Relaxed surfaces of AgSnF6 (P-1)

Miller indices refer to the conventional cell with roughly a = 5.7 Å, b = 5.7 Å, c = 5.6 Å, alpha = 56.4°, beta = 56.4°, gamma = 54.0°. A slab's termination, or an adsorbate's site, needn't be the most stable one. Unless it was free, the lattice is the bulk crystal's, which may come from another functional.

A (110) slab (6 Ag, 36 F and 6 Sn atoms), relaxed in r2SCAN:
48
Lattice="5.1495 0 0 -0.2127 11.2661 0 0 0 25.9178" pbc="T T F"
F 3.11 4.569 7.226
F 3.003 10.201 7.225
F 1.405 2.584 8.27
F 1.299 8.217 8.27
F 0.678 5.324 8.411
F 0.572 10.957 8.411
Sn 2.307 4.267 8.92
Sn 2.2 9.9 8.92
Ag 4.938 1.44 8.983
Ag 4.832 7.073 8.983
F 3.904 3.181 9.501
F 3.797 8.814 9.5
F 3.273 0.317 9.622
F 3.167 5.95 9.623
F 1.56 3.937 10.675
F 1.454 9.571 10.675
F 0.662 1.054 11.217
F 0.556 6.687 11.217
F 4.078 4.674 12.292
F 3.972 10.307 12.292
F 3.427 1.767 12.412
F 3.32 7.401 12.412
Sn 5.042 0.721 12.959
Ag 2.414 3.538 12.959
Sn 4.936 6.355 12.959
Ag 2.308 9.171 12.959
F 1.402 5.309 13.506
F 1.295 10.942 13.506
F 0.75 2.402 13.626
F 0.644 8.035 13.626
F 4.273 0.389 14.7
F 4.167 6.022 14.7
F 3.268 3.139 15.243
F 3.161 8.771 15.242
F 1.662 1.127 16.295
F 1.555 6.76 16.296
F 0.924 3.896 16.417
F 0.818 9.529 16.417
Ag 5.146 0.003 16.935
Ag 5.039 5.636 16.935
Sn 2.521 2.809 16.998
Sn 2.415 8.442 16.998
F 4.15 1.752 17.507
F 4.044 7.385 17.507
F 3.423 4.492 17.648
F 3.317 10.125 17.648
F 1.718 2.507 18.692
F 1.612 8.141 18.693
